Relaxed structures from a DFT study of interstitial H in amorphous In-Ga-Zn oxide (In:Ga:Zn = 5:1:6)

They can include metastable forms and reference structures, such as a clean host or a free molecule. Learned potentials proposed many of the starting structures, and made any amorphous part.

A periodic cell (Ga6HIn30O90Zn36, charge +1), relaxed in r2SCAN:
163
Lattice="12.6607 0 0 0 12.6607 0 0 0 12.6607" pbc="T T T"
O 7.722 0.28 0.102
Zn 0.428 7.08 0.136
Zn 2.446 2.267 0.236
O 10.081 3.868 0.153
O 2.169 11.928 0.249
O 5.673 7.045 0.27
In 3.805 6.062 0.544
O 11.226 7.958 0.508
O 6.928 3.65 0.631
O 2.841 4.203 0.574
In 2.562 9.833 0.631
Zn 5.546 2.358 0.691
O 6.869 9.523 0.811
In 6.199 11.505 0.771
In 6.841 5.641 1.282
In 11.697 0.114 1.356
O 3.237 7.869 1.413
O 8.591 6.96 1.513
O 11.898 2.272 1.643
Zn 5.128 8.591 1.603
O 4.416 10.482 1.554
O 11.737 10.547 1.587
Zn 9.691 10.65 1.624
Zn 8.166 0.818 1.919
Ga 10.298 3.21 1.877
O 0.583 6.653 2.043
O 2.42 1.822 2.12
O 4.828 5.209 2.25
Zn 2.398 12.506 2.15
Zn 7.681 8.507 2.325
O 9.881 12.523 2.329
Zn 11.618 7.82 2.482
O 5.441 2.507 2.63
O 8.828 2.451 2.61
O 2.013 9.995 2.625
O 6.492 12.543 2.622
In 3.445 3.644 2.798
O 0.48 12.561 2.841
Zn 0.045 5.052 2.908
O 10.797 4.605 3
Zn 9.428 5.989 3.057
O 8.614 9.992 3.133
Zn 7.221 3.301 3.23
In 2.097 7.815 3.214
O 5.98 7.812 3.187
O 7.594 5.224 3.256
In 0.561 1.986 3.394
In 0.193 10.498 3.437
Zn 4.005 10.42 3.542
O 1.454 3.904 3.633
O 3.449 12.296 3.845
Zn 4.839 6.334 3.854
In 5.055 0.954 3.961
O 10.365 7.444 4.005
O 0.191 8.409 4
Zn 7.365 11.335 3.973
O 2.92 6.016 4.073
In 10.325 0.15 4.433
O 11.32 1.99 4.51
O 11.057 10.788 4.531
O 3.613 8.73 4.559
O 5.748 10.593 4.723
O 8.326 0.166 4.803
O 3.963 2.751 4.834
Zn 10.816 3.835 4.974
Zn 7.596 6.224 4.968
Zn 5.814 8.673 4.984
In 9.504 9.242 4.985
O 12.428 5.188 5.106
O 7.218 2.942 5.244
Ga 1.692 5.273 5.221
O 1.094 1.2 5.28
O 7.75 8.071 5.356
H 8.41 4.092 5.526
O 1.242 10.658 5.472
Zn 2.312 12.326 5.453
O 9.041 4.872 5.565
O 5.721 5.664 5.604
In 11.976 7.164 5.6
Zn 5.454 3.689 5.661
O 5.819 0.57 6.003
Ga 7.58 1.306 6.011
Zn 2.412 2.338 6.101
O 1.402 7.071 6.234
In 2.47 9.048 6.261
Zn 12.163 1.442 6.497
O 11.143 8.844 6.542
O 8.599 10.454 6.536
In 12.069 10.75 6.472
Zn 5.423 11.3 6.497
O 10.964 12.532 6.588
O 2.018 4.163 6.671
O 3.066 0.71 7.046
O 10.888 3.189 6.984
O 5.492 8.269 7.022
O 3.62 10.69 7.11
Ga 5.352 6.464 7.237
Zn 7.448 9.035 7.263
Zn 9.67 5.064 7.423
Zn 4.836 1.367 7.534
O 5.278 3.311 7.626
O 11.28 6.077 7.627
O 8.382 1.149 7.664
In 12.653 4.06 7.776
In 9.24 11.869 7.911
O 0.63 2.086 7.998
Zn 3.402 4.174 8.141
O 3.784 6.063 8.118
O 8.606 7.725 8.12
Zn 1.792 6.756 8.173
O 6.177 10.636 8.221
O 2.541 8.527 8.349
O 0.5 11.081 8.296
In 10.651 8.126 8.508
In 2.552 11.949 8.518
O 8.517 4.045 8.569
Ga 6.689 3.899 8.741
O 6.312 5.758 8.74
In 9.903 2.358 8.77
In 4.505 9.377 8.76
O 1.129 5.219 9.132
O 10.393 10.19 9.083
O 4.859 0.654 9.32
O 10.653 0.254 9.35
O 12.62 7.885 9.356
Ga 11.746 11.451 9.469
Zn 1.547 2.049 9.643
O 11.416 3.735 9.746
O 3.144 3.272 9.808
In 7.856 6.825 9.795
In 6.288 11.964 9.848
Zn 4.593 6.496 9.94
O 8.292 11.708 9.941
In 11.938 5.882 10.014
In 1.326 9.302 10.031
O 5.61 8.134 10.082
O 3.116 10.498 10.051
O 2.067 0.315 10.28
O 10.153 6.848 10.28
O 6.441 3.16 10.379
Zn 4.711 2.279 10.485
Zn 9.09 10.014 10.655
O 9.387 2.125 10.83
O 12.6 10.795 10.956
In 1.966 4.564 11.151
O 3.265 6.178 11.195
O 8.232 8.432 11.185
In 9.428 0.126 11.449
O 1.024 2.622 11.541
Zn 3.6 12.304 11.464
In 8.174 3.605 11.642
O 7.992 5.692 11.583
O 5.315 11.387 11.56
Zn 0.745 12.492 11.621
In 11.583 2.881 11.725
O 0.162 5.449 11.846
Zn 6.378 8.566 11.827
O 11.604 0.656 12.013
O 1.202 8.767 12.124
O 4.222 1.553 12.258
In 9.518 7.081 12.299
O 9.895 10.816 12.277
Zn 11.776 9.771 12.453

A periodic cell (Ga6HIn30O90Zn36, charge +1), relaxed in HSE06:
163
Lattice="12.6607 0 0 0 12.6607 0 0 0 12.6607" pbc="T T T"
O 7.76 0.214 0.11
O 10.101 3.783 0.143
Zn 0.432 7.109 0.133
Zn 2.426 2.298 0.259
O 5.678 6.996 0.282
O 2.177 11.926 0.253
O 11.215 7.972 0.497
O 6.919 3.684 0.617
O 2.807 4.222 0.618
In 3.802 6.048 0.567
In 2.571 9.838 0.64
Zn 5.524 2.405 0.716
O 6.849 9.492 0.79
In 6.208 11.474 0.768
In 6.823 5.633 1.341
In 11.701 0.121 1.373
O 3.236 7.857 1.418
O 8.584 6.942 1.5
Zn 5.126 8.569 1.603
O 4.42 10.461 1.554
O 11.742 10.565 1.579
Zn 9.701 10.665 1.622
O 11.912 2.244 1.691
Zn 8.172 0.796 1.915
Ga 10.315 3.183 1.878
O 0.574 6.663 2.039
O 2.422 1.824 2.139
Zn 2.394 12.51 2.159
O 4.808 5.192 2.279
Zn 7.677 8.498 2.313
O 9.896 12.524 2.347
Zn 11.618 7.824 2.471
O 8.823 2.444 2.58
O 2.005 9.993 2.616
O 6.482 12.532 2.606
O 5.454 2.505 2.651
In 3.428 3.638 2.822
O 0.483 12.555 2.847
Zn 0.059 5.047 2.893
O 10.804 4.593 2.978
Zn 9.44 5.98 3.049
O 8.612 9.985 3.122
In 2.087 7.821 3.206
O 5.976 7.795 3.193
Zn 7.245 3.29 3.257
O 7.605 5.222 3.272
In 0.564 1.97 3.418
In 0.193 10.503 3.43
Zn 4.009 10.419 3.543
O 1.446 3.888 3.649
Zn 4.804 6.335 3.874
O 3.461 12.299 3.854
In 5.054 0.954 3.958
O 10.364 7.454 3.991
O 0.191 8.422 3.983
Zn 7.361 11.337 3.96
O 2.882 6.026 4.079
In 10.322 0.145 4.447
O 11.322 1.972 4.537
O 11.056 10.789 4.524
O 3.596 8.727 4.554
O 5.753 10.589 4.725
O 8.327 0.163 4.803
O 3.972 2.758 4.834
Zn 10.838 3.834 4.968
Zn 7.588 6.216 4.985
Zn 5.833 8.677 4.98
In 9.505 9.246 4.974
O 12.418 5.217 5.075
Ga 1.669 5.282 5.235
O 1.102 1.19 5.292
O 7.228 2.943 5.261
O 7.769 8.07 5.346
H 8.427 4.092 5.527
O 1.228 10.654 5.466
Zn 2.325 12.316 5.471
O 9.053 4.868 5.557
O 5.712 5.678 5.621
In 11.979 7.181 5.569
Zn 5.464 3.691 5.68
O 5.813 0.585 5.996
Ga 7.579 1.3 6.008
Zn 2.421 2.342 6.083
O 1.384 7.081 6.226
In 2.46 9.055 6.246
Zn 12.17 1.423 6.513
O 11.153 8.841 6.524
O 8.613 10.442 6.546
In 12.065 10.744 6.458
Zn 5.41 11.307 6.491
O 10.964 12.512 6.59
O 1.993 4.158 6.674
O 10.889 3.199 7.002
O 5.514 8.279 7.021
O 3.061 0.726 7.078
O 3.588 10.715 7.074
Ga 5.352 6.481 7.256
Zn 7.474 9.004 7.254
Zn 9.7 5.046 7.404
O 8.4 1.138 7.647
Zn 4.838 1.376 7.55
O 5.276 3.333 7.641
O 11.297 6.074 7.639
In 12.648 4.035 7.814
In 9.238 11.862 7.912
O 0.6 2.074 8.032
O 3.785 6.083 8.128
O 8.649 7.705 8.108
Zn 3.376 4.207 8.155
Zn 1.744 6.786 8.171
O 6.138 10.662 8.225
O 2.542 8.545 8.316
O 0.482 11.098 8.275
In 10.689 8.124 8.487
In 2.518 11.945 8.51
O 8.51 4.058 8.552
O 6.331 5.793 8.747
In 4.486 9.399 8.736
In 9.872 2.362 8.763
Ga 6.683 3.931 8.75
O 1.125 5.213 9.13
O 10.393 10.169 9.075
O 4.915 0.701 9.341
O 0.005 7.881 9.324
O 10.638 0.231 9.356
Ga 11.735 11.433 9.455
Zn 1.571 2.052 9.653
O 3.135 3.292 9.82
O 11.391 3.741 9.752
In 7.958 6.76 9.763
Zn 4.572 6.527 9.95
O 8.275 11.691 9.928
In 6.273 11.955 9.856
In 11.945 5.886 10.01
In 1.343 9.302 10.031
O 3.099 10.509 10.008
O 5.509 8.187 10.1
O 2.068 0.314 10.277
O 10.207 6.905 10.287
O 6.452 3.207 10.39
Zn 4.725 2.318 10.49
Zn 9.07 9.993 10.636
O 9.36 2.1 10.809
O 12.6 10.78 10.934
O 8.212 8.397 11.144
In 1.953 4.571 11.164
O 3.285 6.133 11.226
In 9.425 0.101 11.427
O 1.008 2.643 11.546
O 8.09 5.666 11.535
Zn 3.603 12.374 11.484
O 5.302 11.448 11.577
Zn 0.753 12.46 11.615
In 11.568 2.833 11.682
In 8.184 3.594 11.654
O 0.178 5.493 11.825
Zn 6.369 8.505 11.809
O 11.605 0.639 12.028
O 1.246 8.779 12.112
O 4.208 1.613 12.265
In 9.51 7.106 12.295
O 9.89 10.794 12.255
Zn 11.751 9.79 12.443

A periodic cell (Ga6HIn30O90Zn36, charge +1), relaxed in r2SCAN:
163
Lattice="12.6607 0 0 0 12.6607 0 0 0 12.6607" pbc="T T T"
O 7.755 0.275 0.09
Zn 0.456 7.101 0.106
Zn 2.397 2.272 0.217
O 10.058 3.812 0.187
O 2.183 11.927 0.246
O 5.695 7.047 0.268
O 11.257 7.968 0.517
Zn 5.46 2.352 0.599
O 2.826 4.208 0.577
In 3.827 6.057 0.551
In 2.608 9.836 0.648
O 6.903 3.594 0.674
O 6.917 9.512 0.843
In 6.235 11.495 0.787
In 6.902 5.661 1.251
In 11.721 0.132 1.372
O 3.285 7.866 1.427
O 11.921 2.305 1.644
O 8.633 6.942 1.597
Zn 5.172 8.577 1.634
O 4.461 10.47 1.569
Zn 9.719 10.647 1.636
O 11.764 10.554 1.598
Zn 8.222 0.782 1.9
Ga 10.315 3.228 1.942
O 0.633 6.662 2.014
O 2.352 1.844 2.101
Zn 2.397 12.534 2.14
O 4.868 5.166 2.217
Zn 7.725 8.492 2.387
O 9.914 12.513 2.352
O 5.316 2.433 2.532
Zn 11.653 7.805 2.485
O 8.847 2.417 2.639
O 2.054 9.981 2.636
O 6.531 12.55 2.638
Zn 0.058 4.998 2.682
In 3.411 3.64 2.771
Zn 7.112 3.199 2.863
O 0.495 12.565 2.859
O 10.844 4.664 3.004
O 7.579 5.084 3.209
In 2.161 7.788 3.228
O 6.017 7.787 3.215
O 8.651 10.005 3.161
Zn 9.366 5.995 3.348
In 0.546 2.006 3.427
In 0.235 10.487 3.434
Zn 4.023 10.416 3.549
O 1.405 3.966 3.605
O 3.456 12.285 3.822
Zn 5 6.218 3.853
In 5.054 0.949 3.966
O 10.427 7.526 4.02
O 0.255 8.386 4.007
Zn 7.382 11.337 3.981
O 3.019 5.986 4.067
In 10.343 0.201 4.447
O 11.28 2.054 4.446
O 11.118 10.84 4.54
O 3.636 8.739 4.585
O 5.793 10.542 4.735
O 3.828 2.636 4.775
O 8.349 0.139 4.867
Zn 5.751 8.611 4.994
In 9.623 9.335 4.996
O 6.972 2.853 5.135
Zn 10.759 3.864 5.056
Zn 7.577 4.722 5.147
Ga 1.744 5.252 5.184
O 1.024 1.18 5.306
O 12.486 5.077 5.44
O 7.834 8.181 5.351
Zn 2.305 12.36 5.408
O 9.349 5.234 5.482
H 8.082 7.256 5.477
O 1.272 10.671 5.477
In 11.998 7.134 5.598
Zn 5.164 3.579 5.719
O 5.756 5.503 5.657
O 5.809 0.523 6.016
Ga 7.55 1.315 6.006
O 1.437 7.086 6.218
Zn 2.265 2.306 6.276
In 2.458 9.05 6.266
In 12.109 10.779 6.486
Zn 5.445 11.257 6.498
Zn 12.126 1.471 6.564
O 2.204 4.204 6.624
O 11.214 8.848 6.563
O 8.688 10.426 6.626
O 10.973 12.54 6.607
O 3.061 0.657 7.039
O 10.921 3.069 6.979
O 5.59 8.211 7.007
O 3.661 10.644 7.138
Ga 5.406 6.413 7.247
Zn 7.502 9.037 7.327
Zn 9.439 5.538 7.392
Zn 4.829 1.314 7.543
In 12.615 4.202 7.606
O 8.361 1.211 7.661
O 5.272 3.265 7.676
O 11.278 6.111 7.728
O 0.755 2.25 7.903
In 9.262 11.938 7.93
O 8.66 7.519 8.039
O 3.826 6.091 8.133
Zn 3.39 4.208 8.184
Zn 1.833 6.744 8.159
O 6.218 10.583 8.226
O 0.507 11.061 8.317
O 8.489 4.171 8.447
O 2.543 8.525 8.366
In 10.707 8.143 8.541
In 2.558 11.92 8.523
In 9.864 2.517 8.732
Ga 6.692 3.895 8.758
O 6.307 5.756 8.815
In 4.515 9.35 8.758
O 1.131 5.212 9.086
O 10.39 10.151 9.136
O 4.856 0.605 9.328
O 10.677 0.224 9.377
O 12.628 7.886 9.442
Ga 11.749 11.411 9.497
Zn 1.52 2.085 9.619
O 3.153 3.286 9.829
O 11.403 3.742 9.762
In 7.9 6.78 9.846
O 8.3 11.702 9.939
In 6.293 11.92 9.858
In 11.926 5.854 9.999
Zn 4.619 6.502 9.964
O 5.62 8.153 10.099
In 1.357 9.291 10.062
O 3.14 10.506 10.065
O 2.035 0.335 10.245
O 10.14 6.842 10.329
Zn 4.709 2.265 10.442
O 6.464 3.139 10.392
Zn 9.094 10.012 10.693
O 9.366 2.135 10.773
O 12.625 10.787 10.981
In 1.96 4.58 11.137
O 3.277 6.18 11.204
O 8.233 8.414 11.188
In 9.461 0.135 11.415
Zn 3.596 12.289 11.44
O 1.006 2.638 11.516
O 5.33 11.38 11.585
Zn 0.753 12.501 11.617
In 11.568 2.882 11.723
In 8.177 3.559 11.698
O 7.998 5.662 11.673
O 0.162 5.457 11.844
Zn 6.385 8.586 11.845
O 11.606 0.663 12.028
O 1.259 8.771 12.142
O 4.152 1.539 12.196
O 9.909 10.819 12.291
In 9.534 7.083 12.364
Zn 11.789 9.78 12.468

A periodic cell (Ga6HIn30O90Zn36, charge +1), relaxed in HSE06:
163
Lattice="12.6607 0 0 0 12.6607 0 0 0 12.6607" pbc="T T T"
O 7.796 0.215 0.089
Zn 0.472 7.124 0.104
Zn 2.38 2.288 0.231
O 10.073 3.712 0.176
O 2.192 11.92 0.241
O 5.706 6.995 0.287
O 11.252 7.976 0.5
Zn 5.44 2.381 0.62
O 2.803 4.213 0.62
In 3.829 6.037 0.58
O 6.906 3.602 0.668
In 2.627 9.837 0.651
O 6.905 9.481 0.821
In 6.246 11.464 0.779
In 6.908 5.64 1.276
In 11.721 0.135 1.391
O 3.293 7.85 1.437
O 8.633 6.932 1.584
Zn 5.177 8.552 1.636
O 4.47 10.447 1.566
O 11.762 10.565 1.595
Zn 9.721 10.659 1.637
O 11.932 2.274 1.693
Zn 8.227 0.761 1.89
Ga 10.327 3.197 1.943
O 0.622 6.668 2.014
O 2.349 1.839 2.114
Zn 2.392 12.531 2.141
O 4.853 5.14 2.246
Zn 7.721 8.483 2.38
O 9.926 12.51 2.37
O 5.327 2.421 2.547
Zn 11.653 7.809 2.467
O 8.847 2.401 2.621
O 2.046 9.987 2.621
O 6.523 12.536 2.618
Zn 0.078 4.985 2.66
In 3.404 3.618 2.788
Zn 7.124 3.187 2.889
O 0.497 12.558 2.862
O 10.855 4.646 2.983
O 7.592 5.076 3.203
In 2.157 7.805 3.219
O 6.015 7.78 3.233
O 8.65 9.997 3.159
Zn 9.386 5.981 3.344
In 0.548 1.993 3.445
In 0.236 10.496 3.428
Zn 4.031 10.421 3.546
O 1.404 3.956 3.615
O 3.464 12.287 3.827
Zn 4.962 6.225 3.861
In 5.049 0.948 3.969
O 10.434 7.535 4.011
O 0.258 8.405 3.979
Zn 7.379 11.342 3.97
O 2.982 6.018 4.072
In 10.334 0.196 4.46
O 11.282 2.034 4.481
O 11.119 10.844 4.539
O 3.624 8.75 4.584
O 5.798 10.552 4.741
O 3.841 2.641 4.774
O 8.346 0.142 4.872
Zn 10.765 3.866 5.049
Zn 5.758 8.627 5
In 9.63 9.346 4.993
O 6.981 2.869 5.147
Zn 7.55 4.753 5.141
Ga 1.734 5.26 5.186
O 1.028 1.177 5.309
O 12.482 5.109 5.433
O 7.86 8.196 5.358
Zn 2.309 12.359 5.415
O 9.339 5.229 5.462
H 8.113 7.276 5.472
O 1.259 10.671 5.476
In 12.019 7.164 5.554
Zn 5.168 3.583 5.738
O 5.74 5.521 5.674
O 5.804 0.549 6.014
Ga 7.548 1.324 6.003
O 1.421 7.116 6.217
Zn 2.254 2.308 6.28
In 2.457 9.062 6.259
O 11.23 8.842 6.549
In 12.104 10.779 6.477
Zn 5.435 11.275 6.497
Zn 12.109 1.48 6.564
O 2.197 4.209 6.613
O 10.976 12.531 6.609
O 8.719 10.425 6.651
O 10.908 3.096 6.993
O 5.613 8.225 7.008
O 3.052 0.667 7.064
O 3.639 10.669 7.117
Ga 5.396 6.436 7.266
Zn 7.528 9.027 7.334
Zn 9.462 5.555 7.352
O 8.386 1.227 7.645
Zn 4.822 1.329 7.561
In 12.613 4.215 7.591
O 5.266 3.29 7.691
O 11.294 6.091 7.751
O 0.734 2.273 7.897
In 9.267 11.954 7.934
O 8.704 7.498 8.036
O 3.817 6.123 8.144
Zn 3.339 4.262 8.205
Zn 1.757 6.798 8.175
O 6.194 10.607 8.226
O 2.549 8.555 8.348
O 0.487 11.057 8.304
O 8.469 4.235 8.466
In 10.758 8.121 8.526
In 2.516 11.917 8.511
In 9.821 2.575 8.721
In 4.496 9.388 8.742
Ga 6.665 3.94 8.774
O 6.31 5.803 8.836
O 1.132 5.196 9.074
O 10.398 10.087 9.155
O 4.903 0.642 9.344
O 10.671 0.157 9.401
O 0.039 7.858 9.394
Ga 11.739 11.35 9.499
Zn 1.52 2.099 9.612
O 3.138 3.299 9.833
O 11.372 3.74 9.777
In 8.018 6.675 9.82
O 8.285 11.675 9.922
In 6.284 11.915 9.864
In 11.941 5.831 10.003
Zn 4.592 6.544 9.972
O 3.123 10.539 10.035
O 5.487 8.227 10.138
In 1.384 9.284 10.071
O 2.014 0.343 10.228
O 10.201 6.871 10.342
Zn 4.713 2.296 10.441
O 6.467 3.18 10.403
O 9.338 2.103 10.737
Zn 9.066 9.975 10.671
O 12.634 10.749 10.977
O 8.211 8.354 11.139
In 1.957 4.576 11.155
O 3.306 6.121 11.242
In 9.461 0.1 11.386
Zn 3.592 12.336 11.433
O 0.986 2.651 11.52
O 5.325 11.442 11.597
Zn 0.758 12.464 11.606
In 11.552 2.823 11.682
In 8.186 3.529 11.708
O 8.083 5.623 11.652
O 0.19 5.49 11.828
Zn 6.381 8.52 11.827
O 11.605 0.635 12.046
O 1.338 8.757 12.123
O 4.138 1.586 12.196
O 9.892 10.784 12.272
In 9.528 7.101 12.359
Zn 11.741 9.797 12.462

A periodic cell (Ga6HIn30O90Zn36, charge +1), relaxed in r2SCAN:
163
Lattice="12.6607 0 0 0 12.6607 0 0 0 12.6607" pbc="T T T"
O 7.73 0.267 0.121
Zn 0.452 7.099 0.088
Zn 2.408 2.261 0.22
O 10.066 3.846 0.177
O 2.18 11.921 0.244
O 5.691 7.04 0.274
O 11.255 7.957 0.508
Zn 5.493 2.321 0.601
O 2.81 4.202 0.59
In 3.826 6.045 0.552
In 2.602 9.826 0.638
O 6.923 3.576 0.678
O 6.907 9.501 0.846
In 6.222 11.48 0.797
In 6.905 5.646 1.236
In 11.717 0.115 1.373
O 3.281 7.859 1.417
O 8.634 6.933 1.593
Zn 5.168 8.567 1.632
O 4.449 10.462 1.57
O 11.752 10.537 1.598
Zn 9.71 10.629 1.643
O 11.91 2.296 1.654
Zn 8.207 0.769 1.939
Ga 10.304 3.238 1.917
O 0.636 6.66 1.997
O 2.363 1.824 2.104
Zn 2.397 12.51 2.144
O 4.874 5.156 2.214
Zn 7.72 8.479 2.382
O 9.91 12.5 2.352
O 5.329 2.424 2.535
Zn 11.652 7.793 2.478
O 8.862 2.413 2.644
Zn 0.082 4.984 2.641
O 2.042 9.977 2.626
O 6.518 12.528 2.652
In 3.421 3.63 2.765
Zn 7.124 3.194 2.881
O 0.489 12.552 2.857
O 10.861 4.662 2.983
O 7.582 5.082 3.2
In 2.159 7.783 3.219
O 6.013 7.791 3.223
O 8.64 9.991 3.17
Zn 9.363 5.998 3.34
In 0.559 1.989 3.417
In 0.226 10.471 3.437
O 1.407 3.955 3.595
Zn 4.027 10.402 3.55
Zn 5 6.219 3.845
O 3.456 12.27 3.828
In 5.053 0.936 3.963
O 10.43 7.515 4.015
O 0.255 8.37 4.006
Zn 7.382 11.327 4.011
O 3.019 5.976 4.054
In 10.337 0.18 4.447
O 11.312 2.026 4.509
O 11.111 10.826 4.543
O 3.627 8.729 4.578
O 5.787 10.53 4.745
O 8.336 0.184 4.818
O 3.838 2.64 4.775
Zn 10.794 3.862 4.97
Zn 5.766 8.599 5.008
In 9.607 9.314 5.002
O 6.992 2.875 5.148
Zn 7.574 4.767 5.143
Ga 1.747 5.245 5.173
O 1.051 1.174 5.292
O 12.491 5.064 5.434
O 7.837 8.153 5.385
Zn 2.307 12.339 5.416
O 9.372 5.194 5.455
O 1.26 10.659 5.478
In 11.991 7.123 5.598
Zn 5.185 3.576 5.714
O 5.756 5.51 5.654
H 8.114 7.276 5.68
O 5.813 0.529 6.012
Ga 7.556 1.323 6.005
Zn 2.292 2.298 6.249
O 1.439 7.065 6.212
In 2.453 9.039 6.259
Zn 12.114 1.494 6.514
In 12.097 10.774 6.49
Zn 5.418 11.266 6.493
O 2.202 4.196 6.625
O 11.202 8.841 6.557
O 8.647 10.493 6.554
O 10.975 12.55 6.6
O 3.067 0.657 7.042
O 10.869 3.17 7.018
O 5.552 8.222 7.008
O 3.641 10.641 7.135
Ga 5.424 6.422 7.248
Zn 9.677 5.073 7.352
Zn 7.466 9.142 7.365
Zn 4.836 1.306 7.548
In 0.008 4.196 7.587
O 8.368 1.193 7.657
O 5.283 3.256 7.674
O 11.278 6.096 7.728
O 0.721 2.228 7.885
In 9.258 11.923 7.923
O 3.847 6.073 8.14
Zn 1.874 6.718 8.143
O 8.602 7.761 8.14
Zn 3.422 4.189 8.176
O 6.192 10.603 8.227
O 0.501 11.074 8.315
O 2.52 8.515 8.362
O 8.519 4.08 8.536
In 10.661 8.133 8.528
In 2.55 11.92 8.522
In 9.918 2.403 8.793
Ga 6.704 3.876 8.763
O 6.345 5.744 8.788
In 4.495 9.345 8.761
O 1.134 5.216 9.085
O 10.388 10.191 9.101
O 4.853 0.603 9.333
O 10.673 0.259 9.362
O 12.568 7.901 9.46
Ga 11.744 11.437 9.492
Zn 1.494 2.077 9.608
O 3.133 3.266 9.812
O 11.421 3.705 9.783
In 7.929 6.777 9.822
O 8.299 11.702 9.946
In 6.292 11.923 9.871
In 11.922 5.841 9.986
Zn 4.641 6.492 9.969
In 1.325 9.29 10.045
O 5.603 8.156 10.102
O 3.119 10.499 10.06
O 2.026 0.335 10.243
O 10.122 6.789 10.321
Zn 4.694 2.262 10.446
O 6.443 3.141 10.402
Zn 9.094 9.995 10.669
O 9.361 2.105 10.83
O 12.605 10.794 10.976
In 1.959 4.565 11.134
O 3.297 6.143 11.2
O 8.247 8.405 11.209
Zn 3.59 12.286 11.439
In 9.434 0.113 11.461
O 1.012 2.623 11.524
O 5.32 11.375 11.588
Zn 0.751 12.496 11.622
In 11.577 2.875 11.745
In 8.175 3.568 11.681
O 7.971 5.661 11.67
O 0.166 5.451 11.833
Zn 6.397 8.565 11.843
O 11.601 0.652 12.034
O 1.251 8.772 12.127
O 4.161 1.532 12.204
O 9.894 10.805 12.292
In 9.534 7.061 12.358
Zn 11.779 9.772 12.462

A periodic cell (Ga6HIn30O90Zn36, charge +1), relaxed in HSE06:
163
Lattice="12.6607 0 0 0 12.6607 0 0 0 12.6607" pbc="T T T"
O 7.766 0.203 0.128
Zn 0.456 7.123 0.085
Zn 2.395 2.282 0.235
O 10.081 3.76 0.17
O 2.189 11.915 0.24
O 5.699 6.991 0.289
O 11.245 7.97 0.495
Zn 5.472 2.359 0.62
O 2.783 4.212 0.634
In 3.826 6.026 0.578
In 2.613 9.828 0.641
O 6.923 3.597 0.671
O 6.89 9.473 0.832
In 6.228 11.451 0.792
In 6.906 5.634 1.271
In 11.717 0.12 1.389
O 3.282 7.845 1.421
O 8.632 6.923 1.583
Zn 5.167 8.544 1.635
O 4.453 10.441 1.566
Zn 9.718 10.643 1.645
O 11.755 10.553 1.594
O 11.92 2.269 1.696
Zn 8.212 0.747 1.933
Ga 10.316 3.209 1.921
O 0.623 6.665 1.994
O 2.359 1.822 2.117
Zn 2.392 12.509 2.145
O 4.855 5.134 2.243
Zn 7.715 8.472 2.378
O 9.924 12.5 2.372
Zn 11.651 7.794 2.464
O 5.339 2.414 2.55
O 8.857 2.4 2.623
Zn 0.103 4.971 2.617
O 2.032 9.979 2.612
O 6.507 12.515 2.637
In 3.411 3.612 2.783
Zn 7.134 3.186 2.907
O 0.491 12.546 2.859
O 10.873 4.645 2.966
O 7.593 5.076 3.202
In 2.153 7.797 3.209
O 6.008 7.781 3.236
O 8.642 9.983 3.166
Zn 9.383 5.982 3.342
In 0.561 1.978 3.434
In 0.226 10.479 3.43
Zn 4.033 10.405 3.548
O 1.403 3.944 3.608
O 3.464 12.272 3.833
Zn 4.963 6.223 3.858
In 5.049 0.934 3.964
O 10.435 7.522 4.01
O 0.256 8.385 3.982
Zn 7.38 11.329 3.998
O 2.982 6.005 4.059
In 10.333 0.174 4.462
O 11.311 2.01 4.53
O 11.113 10.825 4.541
O 3.613 8.737 4.573
O 5.792 10.536 4.75
O 8.338 0.181 4.823
O 3.851 2.643 4.775
Zn 10.801 3.861 4.962
Zn 5.778 8.61 5.013
In 9.612 9.322 5
Zn 7.557 4.786 5.144
O 7.001 2.882 5.159
Ga 1.737 5.256 5.178
O 1.055 1.171 5.295
O 12.485 5.091 5.436
O 9.367 5.185 5.442
O 7.859 8.163 5.391
Zn 2.311 12.336 5.422
O 1.251 10.656 5.477
In 12.008 7.149 5.561
Zn 5.193 3.576 5.733
O 5.742 5.522 5.67
H 8.14 7.289 5.675
O 5.809 0.546 6.009
Ga 7.556 1.324 6.002
Zn 2.289 2.301 6.244
O 1.423 7.09 6.21
In 2.455 9.047 6.251
Zn 12.112 1.488 6.524
O 11.214 8.834 6.544
In 12.096 10.767 6.48
Zn 5.414 11.275 6.493
O 2.195 4.199 6.616
O 8.674 10.485 6.575
O 10.981 12.535 6.601
O 10.863 3.18 7.033
O 5.567 8.231 7.008
O 3.059 0.666 7.065
O 3.627 10.661 7.117
Zn 9.693 5.063 7.329
Ga 5.415 6.438 7.265
Zn 7.486 9.129 7.378
O 8.39 1.193 7.641
Zn 4.832 1.316 7.563
In 0.005 4.204 7.573
O 5.276 3.276 7.69
O 11.286 6.075 7.755
O 0.706 2.248 7.883
In 9.264 11.928 7.924
O 8.642 7.745 8.142
Zn 3.384 4.233 8.192
O 3.838 6.102 8.152
Zn 1.802 6.766 8.16
O 6.178 10.611 8.229
O 2.527 8.541 8.34
O 0.484 11.086 8.298
O 8.504 4.107 8.53
In 10.703 8.122 8.515
In 2.519 11.917 8.512
In 4.479 9.371 8.745
In 9.886 2.423 8.79
Ga 6.688 3.91 8.777
O 6.354 5.779 8.799
O 1.131 5.2 9.074
O 10.397 10.157 9.107
O 4.902 0.633 9.347
O 10.664 0.23 9.37
O 12.637 7.878 9.398
Ga 11.735 11.411 9.484
Zn 1.501 2.09 9.603
O 3.123 3.28 9.818
O 11.385 3.698 9.8
In 8.023 6.709 9.795
O 8.288 11.684 9.932
In 6.284 11.91 9.875
In 11.927 5.822 9.981
Zn 4.617 6.522 9.977
In 1.342 9.29 10.047
O 3.104 10.522 10.03
O 5.497 8.211 10.132
O 2.015 0.342 10.229
O 10.181 6.838 10.336
Zn 4.701 2.289 10.444
O 6.445 3.181 10.415
Zn 9.078 9.971 10.65
O 9.322 2.075 10.806
O 12.609 10.774 10.962
In 1.952 4.567 11.146
O 3.323 6.09 11.235
O 8.227 8.368 11.172
In 9.43 0.088 11.44
Zn 3.59 12.332 11.438
O 0.997 2.639 11.528
O 8.05 5.638 11.637
O 5.316 11.428 11.599
Zn 0.758 12.467 11.611
In 11.565 2.827 11.715
In 8.182 3.553 11.691
O 0.187 5.486 11.81
Zn 6.39 8.508 11.831
O 11.6 0.633 12.05
O 1.302 8.771 12.11
O 4.15 1.58 12.205
O 9.887 10.784 12.273
In 9.524 7.086 12.354
Zn 11.747 9.792 12.455
